Relaxed structures: Pm-3n Cr3Si(100) on Fd-3m ScNi2(100)

5 cells of Cr3Si(100) on 4 of ScNi2(100), with [02-1] along [011]; the film is strained by −3.2% and −3.2% in the plane and +1.5% along its normal. The learned potential PET-MAD placed the film on the substrate, for up to three pairs of terminations. DFT then relaxed up to 6 Å on each side of the interface, with the rest of the substrate held and the rest of the film rigid, and the same atoms of each slab alone.

The interface (90 Cr, 56 Ni, 28 Sc and 30 Si atoms), relaxed in r2SCAN+rVV10:
204
Lattice="9.67 0 0 0 9.67 0 0 0 38.4" pbc="T T F"
Sc 2.417 4.831 6.983
Sc 7.252 4.831 6.983
Sc 2.417 9.666 6.983
Sc 7.252 9.666 6.983
Ni 0.003 1.257 7.781
Ni 4.838 1.257 7.781
Ni 0.004 3.576 7.784
Ni 4.839 3.576 7.784
Ni 0.003 6.092 7.781
Ni 4.838 6.092 7.781
Ni 0.004 8.411 7.784
Ni 4.839 8.411 7.784
Sc 2.417 2.415 8.697
Sc 7.252 2.415 8.697
Sc 2.417 7.25 8.697
Sc 7.252 7.25 8.697
Ni 1.211 0 9.409
Ni 3.619 0 9.405
Ni 6.046 0 9.409
Ni 8.454 0 9.405
Ni 1.211 4.835 9.409
Ni 3.619 4.835 9.405
Ni 6.046 4.835 9.409
Ni 8.454 4.835 9.405
Sc 0 2.418 10.336
Sc 4.835 2.418 10.336
Sc 0 7.253 10.336
Sc 4.835 7.253 10.336
Ni 2.419 1.202 11.145
Ni 7.254 1.202 11.145
Ni 2.419 3.632 11.146
Ni 7.254 3.632 11.146
Ni 2.419 6.037 11.145
Ni 7.254 6.037 11.145
Ni 2.419 8.467 11.146
Ni 7.254 8.467 11.146
Sc 0 0.001 12.012
Sc 4.835 0.001 12.012
Sc 0 4.836 12.012
Sc 4.835 4.836 12.012
Ni 8.461 2.391 12.849
Ni 3.624 7.248 12.837
Ni 6.058 7.226 12.836
Ni 8.476 7.261 12.844
Ni 1.216 2.42 12.862
Ni 3.624 2.449 12.854
Ni 6.045 2.455 12.854
Ni 1.219 7.244 12.851
Sc 7.252 0.034 13.636
Sc 2.406 0.009 13.712
Sc 2.418 4.797 13.713
Sc 7.245 4.827 13.719
Ni 4.835 1.215 14.499
Ni 9.615 3.595 14.53
Ni 4.808 6.045 14.538
Ni 9.668 6.014 14.538
Ni 4.861 8.454 14.484
Ni 0.045 1.199 14.573
Ni 4.827 3.65 14.619
Ni 0.048 8.459 14.579
Sc 2.352 7.195 15.41
Sc 7.328 7.286 15.358
Sc 2.552 2.415 15.495
Sc 7.2 2.442 15.459
Ni 6.073 0.02 16.112
Ni 3.671 9.621 16.149
Ni 8.385 9.641 16.122
Ni 1.168 4.683 16.172
Ni 6.102 4.922 16.232
Ni 8.499 4.861 16.274
Ni 3.572 4.908 16.361
Ni 1.27 9.635 16.405
Sc 4.935 7.137 17.052
Sc 0.046 2.246 17.211
Sc 9.611 7.336 17.336
Sc 4.942 2.825 17.536
Ni 2.775 8.103 17.796
Ni 2.893 1.386 17.923
Ni 7.171 1.375 17.917
Ni 2.305 3.643 18.021
Ni 7.257 3.85 17.997
Ni 1.821 5.949 17.979
Ni 7.331 6.232 18.021
Ni 9.115 0.039 18.24
Cr 6.98 8.609 18.218
Cr 5 9.592 18.158
Cr 9.503 4.398 18.672
Cr 3.878 5.465 18.937
Cr 1.618 9.585 19.006
Si 5.763 6.677 19.798
Si 7.609 2.728 19.88
Si 3.71 0.84 20.071
Cr 1.746 2.3 20.058
Cr 3.735 3.24 20.138
Cr 5.652 4.214 20.098
Si 1.817 4.723 20.056
Cr 9.53 6.127 20.061
Cr 1.805 7.186 20.074
Cr 3.741 8.05 20.068
Si 9.445 8.512 20.097
Cr 7.563 0.342 20.183
Cr 9.546 1.326 20.206
Cr 7.614 5.135 20.205
Cr 5.64 9.043 20.272
Cr 5.679 1.799 21.098
Cr 9.519 3.735 21.121
Cr 3.773 5.675 21.15
Cr 7.577 7.572 21.131
Cr 1.771 9.531 21.193
Cr 3.238 1.785 22.339
Cr 8.075 1.812 22.334
Cr 2.291 3.737 22.32
Si 4.707 3.722 22.345
Cr 7.131 3.718 22.31
Cr 1.333 5.668 22.331
Cr 6.142 5.66 22.307
Cr 0.355 7.609 22.348
Si 2.77 7.597 22.334
Cr 5.181 7.565 22.333
Si 0.837 1.814 22.364
Si 8.586 5.674 22.357
Cr 4.2 9.522 22.359
Si 6.637 9.53 22.395
Cr 9.06 9.542 22.364
Cr 5.662 1.798 23.433
Cr 9.533 3.733 23.449
Cr 7.598 7.589 23.441
Cr 3.732 5.661 23.471
Cr 1.795 9.53 23.49
Cr 7.593 0.341 24.613
Si 3.731 0.827 24.611
Cr 9.539 1.313 24.61
Cr 1.791 2.275 24.613
Si 7.599 2.761 24.611
Cr 3.737 3.247 24.61
Cr 5.659 4.209 24.613
Si 1.797 4.695 24.611
Cr 7.605 5.181 24.61
Cr 9.527 6.143 24.613
Si 5.665 6.629 24.611
Cr 1.803 7.115 24.61
Cr 3.725 8.077 24.613
Si 9.533 8.563 24.611
Cr 5.671 9.049 24.61
Cr 5.666 1.795 25.745
Cr 9.534 3.729 25.745
Cr 3.732 5.663 25.745
Cr 7.599 7.597 25.745
Cr 1.798 9.531 25.745
Si 0.83 1.796 26.869
Cr 3.247 1.797 26.863
Cr 8.083 1.793 26.863
Cr 2.281 3.727 26.863
Si 4.698 3.73 26.869
Cr 7.115 3.731 26.863
Cr 1.313 5.665 26.863
Cr 6.149 5.661 26.863
Si 8.566 5.664 26.869
Cr 0.347 7.595 26.863
Si 2.764 7.598 26.869
Cr 5.181 7.599 26.863
Cr 4.215 9.529 26.863
Si 6.632 9.532 26.869
Cr 9.049 9.533 26.863
Cr 5.665 1.795 28.022
Cr 9.533 3.729 28.022
Cr 3.731 5.663 28.022
Cr 7.599 7.597 28.022
Cr 1.797 9.531 28.022
Cr 7.569 0.329 29.133
Si 3.732 0.828 29.076
Cr 9.563 1.326 29.131
Cr 1.767 2.263 29.133
Si 7.6 2.762 29.076
Cr 3.761 3.26 29.131
Cr 5.635 4.197 29.133
Si 1.798 4.696 29.076
Cr 7.63 5.194 29.131
Cr 9.503 6.131 29.133
Si 5.666 6.63 29.076
Cr 1.828 7.128 29.131
Cr 3.701 8.065 29.133
Si 9.534 8.564 29.076
Cr 5.696 9.062 29.131
Cr 5.667 1.795 30.419
Cr 9.534 3.729 30.419
Cr 3.733 5.663 30.419
Cr 7.601 7.597 30.419
Cr 1.799 9.531 30.419
Cr 3.234 1.817 31.219
Cr 8.094 1.767 31.217
Cr 2.292 3.701 31.217
Cr 7.102 3.751 31.219
Cr 6.16 5.635 31.217
Cr 1.3 5.685 31.219
Cr 0.358 7.569 31.217
Cr 5.168 7.619 31.219
Cr 4.226 9.503 31.217
Cr 9.036 9.553 31.219
Si 0.828 1.794 31.482
Si 4.696 3.728 31.482
Si 8.564 5.662 31.482
Si 2.762 7.596 31.482
Si 6.63 9.53 31.482

The strained slab of Pm-3n Cr3Si(100) alone (90 Cr and 30 Si atoms), relaxed in r2SCAN+rVV10:
120
Lattice="9.67 0 0 0 9.67 0 0 0 25.6" pbc="T T F"
Cr 5.658 1.796 6.57
Cr 9.526 3.73 6.57
Cr 3.724 5.664 6.57
Cr 7.592 7.598 6.57
Cr 1.79 9.532 6.57
Si 3.722 0.832 7.463
Si 7.59 2.766 7.463
Si 1.788 4.7 7.463
Si 5.656 6.634 7.463
Si 9.524 8.568 7.463
Cr 7.574 0.334 7.606
Cr 9.54 1.329 7.608
Cr 1.772 2.268 7.606
Cr 3.738 3.263 7.608
Cr 5.64 4.202 7.606
Cr 7.606 5.197 7.608
Cr 9.508 6.136 7.606
Cr 1.804 7.131 7.608
Cr 3.706 8.07 7.606
Cr 5.672 9.065 7.608
Cr 5.656 1.798 8.677
Cr 9.524 3.732 8.677
Cr 3.722 5.666 8.677
Cr 7.59 7.6 8.677
Cr 1.788 9.534 8.677
Cr 3.244 1.79 9.813
Cr 8.069 1.806 9.812
Cr 2.267 3.74 9.812
Cr 7.112 3.724 9.813
Cr 1.31 5.658 9.813
Cr 6.135 5.674 9.812
Cr 0.333 7.608 9.812
Cr 5.178 7.592 9.813
Cr 4.201 9.542 9.812
Cr 9.046 9.526 9.813
Si 0.822 1.799 9.855
Si 4.69 3.733 9.855
Si 8.558 5.667 9.855
Si 2.756 7.601 9.855
Si 6.624 9.535 9.855
Cr 5.657 1.799 10.996
Cr 9.524 3.733 10.996
Cr 3.723 5.667 10.996
Cr 7.591 7.601 10.996
Cr 1.789 9.534 10.996
Cr 7.584 0.345 12.11
Si 3.723 0.831 12.108
Cr 9.53 1.317 12.108
Cr 1.782 2.279 12.11
Si 7.591 2.765 12.108
Cr 3.728 3.251 12.108
Cr 5.65 4.213 12.11
Si 1.789 4.699 12.108
Cr 7.596 5.185 12.108
Cr 9.518 6.147 12.11
Si 5.657 6.633 12.108
Cr 1.794 7.119 12.108
Cr 3.716 8.081 12.11
Si 9.525 8.567 12.108
Cr 5.662 9.053 12.108
Cr 5.657 1.799 13.242
Cr 9.525 3.733 13.242
Cr 3.723 5.667 13.242
Cr 7.591 7.601 13.242
Cr 1.789 9.535 13.242
Si 0.822 1.8 14.366
Cr 3.238 1.801 14.36
Cr 8.075 1.797 14.36
Cr 2.273 3.731 14.36
Si 4.69 3.734 14.366
Cr 7.106 3.735 14.36
Cr 1.304 5.669 14.36
Cr 6.141 5.665 14.36
Si 8.557 5.668 14.366
Cr 0.339 7.599 14.36
Si 2.756 7.602 14.366
Cr 5.172 7.603 14.36
Cr 4.207 9.533 14.36
Si 6.623 9.536 14.366
Cr 9.04 9.537 14.36
Cr 5.657 1.799 15.519
Cr 9.525 3.733 15.519
Cr 3.723 5.667 15.519
Cr 7.591 7.601 15.519
Cr 1.789 9.535 15.519
Cr 7.56 0.333 16.63
Si 3.723 0.832 16.573
Cr 9.555 1.33 16.628
Cr 1.758 2.267 16.63
Si 7.591 2.767 16.573
Cr 3.753 3.264 16.628
Cr 5.626 4.201 16.63
Si 1.789 4.7 16.573
Cr 7.621 5.198 16.628
Cr 9.494 6.135 16.63
Si 5.657 6.635 16.573
Cr 1.819 7.132 16.628
Cr 3.692 8.069 16.63
Si 9.525 8.569 16.573
Cr 5.687 9.066 16.628
Cr 5.658 1.799 17.916
Cr 9.526 3.733 17.916
Cr 3.724 5.667 17.916
Cr 7.592 7.601 17.916
Cr 1.79 9.535 17.916
Cr 3.225 1.822 18.716
Cr 8.085 1.771 18.714
Cr 2.283 3.705 18.714
Cr 7.093 3.756 18.716
Cr 6.151 5.639 18.714
Cr 1.291 5.689 18.716
Cr 0.349 7.573 18.714
Cr 5.159 7.623 18.716
Cr 4.217 9.507 18.714
Cr 9.027 9.557 18.716
Si 0.82 1.798 18.979
Si 4.688 3.732 18.979
Si 8.556 5.666 18.979
Si 2.753 7.6 18.979
Si 6.622 9.534 18.979

The interface (90 Cr, 56 Ni, 28 Sc and 30 Si atoms), relaxed in r2SCAN+rVV10:
204
Lattice="9.67 0 0 0 9.67 0 0 0 38.4" pbc="T T F"
Ni -0.001 3.244 6.865
Ni 4.834 3.244 6.865
Ni -0.001 8.079 6.865
Ni 4.834 8.079 6.865
Sc 2.417 2.343 7.32
Sc 7.252 2.343 7.32
Sc 2.417 7.178 7.32
Sc 7.252 7.178 7.32
Ni 1.175 0.001 8.178
Ni 3.652 0 8.179
Ni 6.01 0.001 8.178
Ni 8.487 0 8.179
Ni 1.175 4.836 8.178
Ni 3.652 4.835 8.179
Ni 6.01 4.836 8.178
Ni 8.487 4.835 8.179
Sc 4.834 2.349 9.077
Sc 9.669 2.349 9.077
Sc 4.834 7.184 9.077
Sc 9.669 7.184 9.077
Ni 2.415 1.216 9.842
Ni 7.25 1.216 9.842
Ni 2.415 3.637 9.845
Ni 7.25 3.637 9.845
Ni 2.415 6.051 9.842
Ni 7.25 6.051 9.842
Ni 2.415 8.472 9.845
Ni 7.25 8.472 9.845
Sc 0 4.809 10.722
Sc 4.835 4.809 10.722
Sc 0 9.644 10.722
Sc 4.835 9.644 10.722
Ni 1.214 2.417 11.571
Ni 3.617 2.417 11.567
Ni 6.049 2.417 11.571
Ni 8.451 2.417 11.567
Ni 1.214 7.252 11.571
Ni 3.617 7.252 11.567
Ni 6.049 7.252 11.571
Ni 8.451 7.252 11.567
Sc 2.418 0 12.41
Sc 7.253 0 12.41
Sc 2.418 4.835 12.41
Sc 7.253 4.835 12.41
Ni 4.802 1.159 13.215
Ni 4.854 3.612 13.216
Ni 4.847 6.029 13.219
Ni 0.007 1.218 13.285
Ni 0.043 3.649 13.274
Ni 0.03 6.058 13.277
Ni 4.802 8.434 13.266
Ni 9.661 8.486 13.292
Sc 2.334 2.386 14.134
Sc 7.377 2.42 14.092
Sc 2.393 7.257 14.12
Sc 7.27 7.277 14.115
Ni 3.679 4.784 14.89
Ni 6.088 4.825 14.895
Ni 8.383 0.062 14.971
Ni 1.286 4.869 15.014
Ni 8.503 4.865 14.957
Ni 3.514 9.597 14.973
Ni 5.97 9.612 14.961
Ni 1.122 0.054 15.058
Sc 4.886 2.301 15.554
Sc 4.887 7.141 15.765
Sc 9.627 7.298 15.836
Sc 0.068 2.712 15.98
Ni 7.257 3.617 16.572
Ni 2.697 6.108 16.575
Ni 7.027 1.258 16.665
Ni 2.657 3.584 16.654
Ni 7.281 5.987 16.66
Ni 2.197 8.391 16.746
Ni 7.108 8.496 16.723
Ni 2.377 1.253 16.766
Sc 9.377 0.198 17.518
Sc 5.011 4.618 17.553
Sc 4.432 9.443 17.591
Sc 0.824 5.193 17.849
Ni 4.45 2.171 17.952
Ni 8.454 2.53 18.231
Ni 8.592 7.28 18.193
Cr 6.146 7.115 18.375
Ni 3.8 6.997 18.493
Cr 7.948 4.891 18.874
Cr 1.203 8.252 18.892
Cr 6.628 0.92 18.983
Cr 2.482 2.892 18.956
Si 1.65 0.864 19.893
Si 3.564 4.845 20.005
Cr 0.23 2.878 20.086
Si 9.429 6.653 20.136
Si 5.534 8.681 20.102
Cr 8.003 8.722 20.094
Cr 4.078 0.929 20.208
Cr 8.922 0.938 20.231
Cr 5.017 2.919 20.166
Si 7.412 2.886 20.199
Cr 6.004 4.853 20.247
Cr 2.114 6.704 20.304
Cr 7.044 6.763 20.329
Cr 3.146 8.691 20.27
Cr 1.193 4.749 20.389
Cr 4.572 6.733 21.167
Cr 6.502 0.93 21.255
Cr 2.631 2.845 21.252
Cr 8.428 4.783 21.275
Cr 0.715 8.647 21.258
Cr 2.627 0.455 22.414
Cr 0.723 1.392 22.38
Si 4.574 1.897 22.423
Cr 8.435 2.368 22.414
Cr 4.551 4.319 22.415
Cr 8.46 7.21 22.434
Cr 6.51 8.193 22.424
Cr 4.582 9.153 22.433
Si 8.437 9.621 22.432
Cr 6.496 3.342 22.459
Si 0.694 3.79 22.476
Cr 2.648 5.26 22.452
Si 6.494 5.761 22.472
Cr 0.705 6.242 22.478
Si 2.656 7.693 22.46
Cr 4.574 6.733 23.535
Cr 0.708 8.665 23.55
Cr 6.506 0.928 23.568
Cr 2.646 2.857 23.561
Cr 8.443 4.793 23.568
Si 1.674 0.926 24.709
Cr 4.094 0.932 24.708
Cr 8.924 0.92 24.71
Cr 0.226 2.866 24.708
Cr 5.056 2.854 24.71
Si 7.476 2.86 24.709
Cr 1.188 4.788 24.71
Si 3.608 4.794 24.709
Cr 6.028 4.8 24.708
Cr 2.16 6.734 24.708
Cr 6.99 6.722 24.71
Si 9.41 6.728 24.709
Cr 3.122 8.656 24.71
Si 5.542 8.662 24.709
Cr 7.962 8.668 24.708
Cr 6.51 0.926 25.842
Cr 2.642 2.86 25.842
Cr 8.444 4.794 25.842
Cr 4.576 6.728 25.842
Cr 0.708 8.662 25.842
Cr 2.644 0.442 26.961
Cr 0.705 1.41 26.96
Si 4.576 1.893 26.967
Cr 8.446 2.376 26.961
Cr 6.507 3.344 26.96
Si 0.708 3.827 26.967
Cr 4.578 4.31 26.961
Cr 2.639 5.278 26.96
Si 6.51 5.761 26.967
Cr 0.71 6.244 26.961
Cr 8.441 7.212 26.96
Si 2.642 7.695 26.967
Cr 6.512 8.178 26.961
Cr 4.573 9.146 26.96
Si 8.444 9.629 26.967
Cr 6.51 0.926 28.12
Cr 2.642 2.86 28.12
Cr 8.444 4.794 28.12
Cr 4.576 6.728 28.12
Cr 0.708 8.662 28.12
Si 1.675 0.927 29.173
Cr 8.912 0.895 29.23
Cr 4.107 0.956 29.229
Cr 5.044 2.829 29.23
Cr 0.239 2.89 29.229
Si 7.477 2.861 29.173
Cr 1.176 4.763 29.23
Si 3.609 4.795 29.173
Cr 6.041 4.824 29.229
Cr 6.978 6.697 29.23
Si 9.411 6.729 29.173
Cr 2.173 6.758 29.229
Cr 3.11 8.631 29.23
Si 5.543 8.663 29.173
Cr 7.975 8.692 29.229
Cr 6.51 0.927 30.516
Cr 2.642 2.861 30.516
Cr 8.444 4.795 30.516
Cr 4.576 6.729 30.516
Cr 0.708 8.663 30.516
Cr 2.664 0.429 31.317
Cr 0.679 1.421 31.315
Cr 8.466 2.362 31.317
Cr 6.482 3.355 31.315
Cr 4.598 4.296 31.317
Cr 2.614 5.289 31.315
Cr 0.73 6.231 31.317
Cr 8.415 7.223 31.315
Cr 6.532 8.165 31.317
Cr 4.548 9.157 31.315
Si 4.575 1.891 31.579
Si 0.707 3.825 31.579
Si 6.509 5.759 31.579
Si 2.641 7.693 31.579
Si 8.443 9.627 31.579

The interface (90 Cr, 56 Ni, 28 Sc and 30 Si atoms), relaxed in r2SCAN+rVV10:
204
Lattice="9.67 0 0 0 9.67 0 0 0 38.4" pbc="T T F"
Sc 2.417 4.831 6.715
Sc 7.252 4.831 6.715
Sc 2.417 9.666 6.715
Sc 7.252 9.666 6.715
Ni 0.003 1.257 7.514
Ni 4.838 1.257 7.514
Ni 0.004 3.576 7.516
Ni 4.839 3.576 7.516
Ni 0.003 6.092 7.514
Ni 4.838 6.092 7.514
Ni 0.004 8.411 7.516
Ni 4.839 8.411 7.516
Sc 2.417 2.415 8.43
Sc 7.252 2.415 8.43
Sc 2.417 7.25 8.43
Sc 7.252 7.25 8.43
Ni 1.211 0 9.142
Ni 3.619 0 9.138
Ni 6.046 0 9.142
Ni 8.454 0 9.138
Ni 1.211 4.835 9.142
Ni 3.619 4.835 9.138
Ni 6.046 4.835 9.142
Ni 8.454 4.835 9.138
Sc 0 2.418 10.068
Sc 4.835 2.418 10.068
Sc 0 7.253 10.068
Sc 4.835 7.253 10.068
Ni 2.419 1.202 10.878
Ni 7.254 1.202 10.878
Ni 2.419 3.632 10.878
Ni 7.254 3.632 10.878
Ni 2.419 6.037 10.878
Ni 7.254 6.037 10.878
Ni 2.419 8.467 10.878
Ni 7.254 8.467 10.878
Sc 0 0.001 11.744
Sc 4.835 0.001 11.744
Sc 0 4.836 11.744
Sc 4.835 4.836 11.744
Ni 1.21 2.409 12.555
Ni 3.628 2.426 12.555
Ni 6.051 2.437 12.557
Ni 8.456 2.397 12.557
Ni 3.626 7.238 12.578
Ni 6.046 7.237 12.6
Ni 1.211 7.266 12.579
Ni 8.462 7.268 12.6
Sc 2.412 4.843 13.435
Sc 2.425 9.661 13.435
Sc 7.253 4.854 13.465
Sc 7.255 9.651 13.465
Ni 4.861 1.238 14.219
Ni 9.647 3.597 14.219
Ni 0.018 1.206 14.254
Ni 4.821 3.629 14.253
Ni 0.024 6.037 14.262
Ni 4.809 6.04 14.317
Ni 0.029 8.464 14.317
Ni 4.814 8.469 14.261
Sc 2.42 2.417 15.117
Sc 7.255 2.417 15.166
Sc 2.421 7.252 15.161
Sc 7.252 7.253 15.242
Ni 6.036 0.021 15.876
Ni 8.432 0.044 15.918
Ni 3.659 0.111 15.872
Ni 1.18 4.724 15.872
Ni 6.077 4.79 15.918
Ni 8.473 4.815 15.876
Ni 1.267 0.063 15.963
Ni 3.572 4.77 15.962
Sc 9.623 2.283 16.934
Sc 4.888 2.552 16.934
Sc 4.745 6.729 17.344
Sc 0.093 7.764 17.335
Ni 2.156 5.997 17.523
Ni 7.374 6.041 17.541
Ni 2.682 8.504 17.523
Ni 7.135 8.463 17.541
Ni 2.556 1.239 17.708
Ni 7.151 1.16 17.716
Ni 2.286 3.593 17.706
Ni 7.36 3.673 17.715
Si 4.315 1.407 19.408
Si 0.533 3.42 19.408
Si 6.285 5.247 19.377
Si 2.424 7.249 19.394
Si 8.232 9.25 19.376
Cr 0.525 0.987 19.538
Cr 4.322 3.84 19.539
Cr 0.444 5.824 19.524
Cr 4.404 8.674 19.525
Cr 8.3 1.998 19.582
Cr 6.217 2.829 19.583
Cr 2.443 4.874 19.625
Cr 8.243 6.8 19.585
Cr 6.274 7.696 19.585
Cr 2.406 9.624 19.625
Cr 6.275 0.489 20.466
Cr 2.424 2.414 20.46
Cr 8.243 4.338 20.466
Cr 4.363 6.269 20.5
Cr 0.484 8.228 20.499
Cr 3.869 0.478 21.732
Cr 8.697 0.48 21.727
Cr 0.014 2.428 21.736
Cr 4.834 2.399 21.736
Cr 0.979 4.349 21.732
Cr 5.821 4.347 21.728
Cr 1.948 6.293 21.732
Cr 6.777 6.271 21.717
Cr 2.9 8.204 21.733
Cr 7.741 8.226 21.717
Si 1.442 0.494 21.768
Si 7.259 2.413 21.751
Si 3.405 4.333 21.768
Si 9.2 6.276 21.756
Si 5.318 8.221 21.757
Cr 6.288 0.48 22.807
Cr 2.424 2.413 22.818
Cr 8.23 4.347 22.807
Cr 4.362 6.277 22.812
Cr 0.486 8.219 22.812
Cr 0.489 0.963 24.018
Si 4.357 1.442 23.992
Cr 8.225 1.932 24.004
Cr 6.293 2.895 24.004
Si 0.492 3.385 23.992
Cr 4.359 3.864 24.018
Cr 2.429 4.834 24.005
Si 6.296 5.315 23.987
Cr 0.487 5.801 24.013
Cr 8.229 6.765 24.006
Si 2.424 7.249 23.993
Cr 6.289 7.732 24.006
Cr 4.361 8.696 24.013
Si 8.223 9.182 23.987
Cr 2.419 9.664 24.005
Cr 6.292 0.479 25.141
Cr 2.424 2.413 25.141
Cr 8.226 4.347 25.141
Cr 4.358 6.281 25.141
Cr 0.49 8.215 25.141
Si 1.457 0.48 26.273
Cr 3.877 0.486 26.272
Cr 8.707 0.474 26.274
Cr 0.008 2.42 26.272
Cr 4.839 2.408 26.274
Si 7.259 2.414 26.273
Cr 0.971 4.342 26.274
Si 3.391 4.348 26.273
Cr 5.811 4.354 26.272
Cr 1.942 6.288 26.272
Cr 6.773 6.276 26.274
Si 9.193 6.282 26.273
Cr 2.905 8.21 26.274
Si 5.325 8.216 26.273
Cr 7.745 8.222 26.272
Cr 6.291 0.481 27.367
Cr 2.423 2.415 27.367
Cr 8.225 4.349 27.367
Cr 4.357 6.283 27.367
Cr 0.489 8.217 27.367
Cr 2.413 0.001 28.539
Cr 0.499 0.957 28.538
Si 4.358 1.447 28.502
Cr 8.215 1.935 28.539
Cr 6.301 2.891 28.538
Si 0.49 3.381 28.502
Cr 4.347 3.869 28.539
Cr 2.433 4.825 28.538
Si 6.292 5.315 28.502
Cr 0.479 5.803 28.539
Cr 8.235 6.759 28.538
Si 2.424 7.249 28.502
Cr 6.281 7.737 28.539
Cr 4.367 8.693 28.538
Si 8.226 9.183 28.502
Cr 6.292 0.479 29.696
Cr 2.424 2.413 29.696
Cr 8.226 4.347 29.696
Cr 4.358 6.281 29.696
Cr 0.49 8.215 29.696
Cr 8.676 0.411 30.771
Cr 3.909 0.545 30.769
Cr 4.808 2.345 30.771
Cr 0.041 2.479 30.769
Cr 0.94 4.279 30.771
Cr 5.843 4.413 30.769
Cr 6.742 6.213 30.771
Cr 1.975 6.347 30.769
Cr 2.874 8.147 30.771
Cr 7.777 8.281 30.769
Si 1.458 0.48 30.852
Si 7.26 2.414 30.852
Si 3.392 4.348 30.852
Si 9.194 6.282 30.852
Si 5.326 8.216 30.852
Cr 6.29 0.482 31.761
Cr 2.422 2.416 31.761
Cr 8.224 4.35 31.761
Cr 4.356 6.284 31.761
Cr 0.488 8.218 31.761

The strained slab of Pm-3n Cr3Si(100) alone (90 Cr and 30 Si atoms), relaxed in r2SCAN+rVV10:
120
Lattice="9.67 0 0 0 9.67 0 0 0 25.6" pbc="T T F"
Si 4.36 1.444 6.538
Si 0.492 3.378 6.538
Si 6.294 5.312 6.538
Si 2.426 7.246 6.538
Si 8.228 9.18 6.538
Cr 2.418 0.004 6.837
Cr 0.499 0.95 6.837
Cr 8.22 1.938 6.837
Cr 6.301 2.884 6.837
Cr 4.352 3.872 6.837
Cr 2.433 4.818 6.837
Cr 0.484 5.806 6.837
Cr 8.235 6.752 6.837
Cr 6.286 7.74 6.837
Cr 4.367 8.686 6.837
Cr 6.294 0.477 7.672
Cr 2.426 2.411 7.672
Cr 8.228 4.345 7.672
Cr 4.36 6.279 7.672
Cr 0.492 8.213 7.672
Cr 3.884 0.494 8.935
Cr 8.703 0.46 8.935
Cr 0.016 2.428 8.935
Cr 4.835 2.394 8.935
Cr 0.967 4.328 8.935
Cr 5.818 4.362 8.935
Cr 1.95 6.296 8.935
Cr 6.769 6.262 8.935
Cr 2.901 8.196 8.935
Cr 7.752 8.23 8.935
Si 1.458 0.477 8.997
Si 7.26 2.411 8.997
Si 3.392 4.345 8.997
Si 9.194 6.279 8.997
Si 5.327 8.213 8.997
Cr 6.294 0.477 10.035
Cr 2.426 2.411 10.035
Cr 8.228 4.345 10.035
Cr 4.36 6.279 10.035
Cr 0.492 8.213 10.035
Cr 0.493 0.959 11.235
Si 4.36 1.444 11.202
Cr 8.226 1.929 11.235
Cr 6.295 2.893 11.235
Si 0.492 3.378 11.202
Cr 4.358 3.863 11.235
Cr 2.427 4.827 11.235
Si 6.294 5.312 11.202
Cr 0.49 5.797 11.235
Cr 8.229 6.761 11.235
Si 2.426 7.246 11.202
Cr 6.292 7.731 11.235
Cr 4.361 8.695 11.235
Si 8.228 9.18 11.202
Cr 2.424 9.665 11.235
Cr 6.294 0.477 12.361
Cr 2.426 2.411 12.361
Cr 8.228 4.345 12.361
Cr 4.36 6.279 12.361
Cr 0.492 8.213 12.361
Si 1.458 0.478 13.493
Cr 3.878 0.483 13.492
Cr 8.709 0.471 13.495
Cr 0.01 2.417 13.492
Cr 4.84 2.405 13.495
Si 7.26 2.412 13.493
Cr 0.973 4.339 13.495
Si 3.392 4.346 13.493
Cr 5.812 4.351 13.492
Cr 1.944 6.285 13.492
Cr 6.774 6.273 13.495
Si 9.194 6.28 13.493
Cr 2.907 8.207 13.495
Si 5.326 8.214 13.493
Cr 7.746 8.219 13.492
Cr 6.293 0.478 14.588
Cr 2.425 2.412 14.588
Cr 8.227 4.346 14.588
Cr 4.359 6.28 14.588
Cr 0.491 8.214 14.588
Si 4.359 1.445 15.723
Si 0.491 3.379 15.723
Si 6.294 5.313 15.723
Si 2.425 7.247 15.723
Si 8.227 9.181 15.723
Cr 0.501 0.955 15.759
Cr 8.217 1.933 15.76
Cr 6.303 2.889 15.759
Cr 4.349 3.867 15.76
Cr 2.435 4.823 15.759
Cr 0.481 5.801 15.76
Cr 8.237 6.757 15.759
Cr 6.283 7.735 15.76
Cr 4.369 8.691 15.759
Cr 2.415 9.669 15.76
Cr 6.293 0.477 16.917
Cr 2.425 2.411 16.917
Cr 8.227 4.345 16.917
Cr 4.359 6.279 16.917
Cr 0.491 8.213 16.917
Cr 8.677 0.409 17.992
Cr 3.91 0.542 17.99
Cr 4.809 2.343 17.992
Cr 0.042 2.476 17.99
Cr 0.941 4.277 17.992
Cr 5.844 4.41 17.99
Cr 6.743 6.211 17.992
Cr 1.976 6.344 17.99
Cr 2.875 8.145 17.992
Cr 7.778 8.278 17.99
Si 1.46 0.478 18.073
Si 7.262 2.412 18.073
Si 3.394 4.346 18.073
Si 9.196 6.28 18.073
Si 5.328 8.214 18.073
Cr 6.291 0.479 18.981
Cr 2.423 2.413 18.981
Cr 8.225 4.347 18.981
Cr 4.357 6.281 18.981
Cr 0.489 8.215 18.981
